Relaxed crystal structures

Ba2NH (R-3m), relaxed in PBE:
{"group": "R-3m", "cell": {"a": 4.023, "c": 20.748}, "sites": [["Ba", "6c", 0, 0, 0.2609], ["N", "3a", 0, 0, 0], ["H", "3b", 0, 0, 0.5]]}

Ba2RuH6 (Fm-3m), relaxed in PBE:
{"group": "Fm-3m", "cell": {"a": 8.057}, "sites": [["Ba", "8c", 0.25, 0.25, 0.25], ["Ru", "4a", 0, 0, 0], ["H", "24e", 0.2152, 0, 0]]}

Ba2IrH5 (P4/nmm), relaxed in PBE:
{"group": "P4/nmm", "origin": 2, "cell": {"a": 5.65, "c": 8.288}, "sites": [["Ba", "2a", 0.75, 0.25, 0], ["Ba", "2b", 0.75, 0.25, 0.5], ["Ir", "2c", 0.25, 0.25, 0.2565], ["H", "2c", 0.25, 0.25, 0.4726], ["H", "8j", 0.4621, 0.4621, 0.2471]]}
